Relaxed structures: Fm-3m Pb(110) on P21/m Ta2Se3(10-1)

2 cells of Pb(110) on 1 of Ta2Se3(10-1), with [1-10] along [010]; the film is strained by −0.1% and −2.7% in the plane and +1.9% along its normal. The learned potential PET-MAD placed the film on the substrate, for up to three pairs of terminations. DFT then relaxed up to 6 Å on each side of the interface, with the rest of the substrate held and the rest of the film rigid, and the same atoms of each slab alone.

The interface (Pb14Se12Ta8), relaxed in r2SCAN+rVV10:
34
Lattice="3.415 0 0 0 9.912 0 0 0 35.84" pbc="T T F"
Se 2.565 6.409 6.66
Se 0.859 9.642 6.792
Se 0.859 3.419 7.087
Ta 2.567 1.585 7.608
Ta 2.563 8.292 8.375
Ta 0.856 5.808 8.486
Ta 0.857 2.616 9.625
Se 2.566 0.7 9.952
Se 0.856 7.702 10.16
Se 2.566 4.604 10.261
Se 0.86 2.496 12.604
Se 2.565 9.249 12.721
Se 0.86 6.347 12.959
Ta 2.568 4.466 13.307
Ta 2.565 1.251 14.375
Ta 0.857 8.662 14.526
Ta 0.858 5.478 15.372
Se 2.567 3.594 15.768
Se 0.858 0.637 16.213
Se 2.567 7.383 16.183
Pb 0.887 5.002 18.489
Pb 0.952 9.653 19.145
Pb 2.598 2.58 19.926
Pb 2.619 7.032 20.483
Pb 0.879 4.491 22.125
Pb 0.819 9.666 22.373
Pb 2.554 2.179 24.002
Pb 2.554 7.135 24.002
Pb 0.852 4.656 25.75
Pb 0.852 9.612 25.75
Pb 2.546 2.174 27.597
Pb 2.546 7.13 27.597
Pb 0.845 4.654 29.138
Pb 0.845 9.61 29.138

The strained slab of Fm-3m Pb(110) alone (Pb14), relaxed in r2SCAN+rVV10:
14
Lattice="3.415 0 0 0 9.912 0 0 0 24" pbc="T T F"
Pb 0.864 4.636 6.894
Pb 0.864 9.592 6.894
Pb 2.571 2.157 8.419
Pb 2.571 7.113 8.419
Pb 0.866 4.636 10.147
Pb 0.866 9.592 10.147
Pb 2.574 2.16 12.015
Pb 2.574 7.116 12.015
Pb 0.871 4.638 13.763
Pb 0.871 9.594 13.763
Pb 2.565 2.155 15.61
Pb 2.565 7.112 15.61
Pb 0.865 4.636 17.151
Pb 0.865 9.592 17.151
